Crystal record: BeCuAgCl4 (I-4)

BeCuAgCl4 was derived from BeCu2Cl4 (I-42m; itself a constructed crystal) by replacing 50% of the Cu by Ag in an ordered pattern.

GPAW relaxed the cell in PBEsol, with GPAW's PBE PAW data sets, plane waves to 550 eV, Gaussian smearing of 0.02 eV. That geometry also served for the hybrid HSE06 (Quantum ESPRESSO). A copy was also relaxed with PBEsol+U (VASP; U = 7 eV on Cu d) and the machine-learned potential PET-OMAD-S.

Computing times, on virtual CPUs of a shared Intel Xeon server
Method | k-points | One run
PBEsol (GPAW) | 6×6×6 | 2.9 min on 2 CPUs
PBEsol+U (VASP) | 6×6×6 | not given
r2SCAN (VASP) | 6×6×6 | not given
TASK (VASP) | 6×6×6 | not given
HSE06 (Quantum ESPRESSO) | 4×4×4 | not given
M06-SX (VASP) | 3×3×3 | not given
PET-OMAD-S | n/a | under 1 s on 1 CPU
One run is the wall time to compute the 7-atom cell from scratch, at fixed geometry with those k-points, plus any analysis of its bands, orbitals and charges, which differs between methods. Semilocal runs correct the energies, forces and stresses of M06-SX (VASP) for a coarse k-mesh, and a single run's time leaves them out.

The crystal is tetragonal (I-4). Its primitive cell in POSCAR format:
BeCuAgCl4
1.0
-2.832 2.832 4.7984
2.832 -2.832 4.7984
2.832 2.832 -4.7984
Be Cl Ag Cu
1 4 1 1
Direct
0 0 0
0.8795 0.3078 0.9626
0.6922 0.6549 0.5717
0.3451 0.9169 0.0374
0.0831 0.1205 0.4283
0.25 0.75 0.5
0.75 0.25 0.5

Be has 4 Cl at 2.03 Å; Cu has 4 Cl at 2.29 Å; Ag has 4 Cl at 2.54 Å.

At 0 K, PBEsol finds no imaginary vibration at the zone centre.

Property | PBEsol | HSE06 | PBEsol+U | PET-OMAD-S
Band gap (eV) | 1.95 | 3.78 | 2.99 | n/a
Formation energy (eV/atom) | −0.877 | n/a | n/a | −0.868
Volume per atom (Å³) | 21.99 | n/a | 22.01 | 21.98
Bulk modulus (GPa) | 26 | n/a | n/a | 26
Harmonic-mean electron mass (m_e) | 0.368 | n/a | 0.378 | n/a
Harmonic-mean hole mass (m_e) | 2.26 | n/a | 1.25 | n/a

In PBEsol the gap is direct; the valence edge is mainly Cu d; the conduction edge is mainly Ag s and Cl s. The tight-binding model GFN1-xTB disagrees on the harmonic-mean electron mass, giving 0.618 m_e.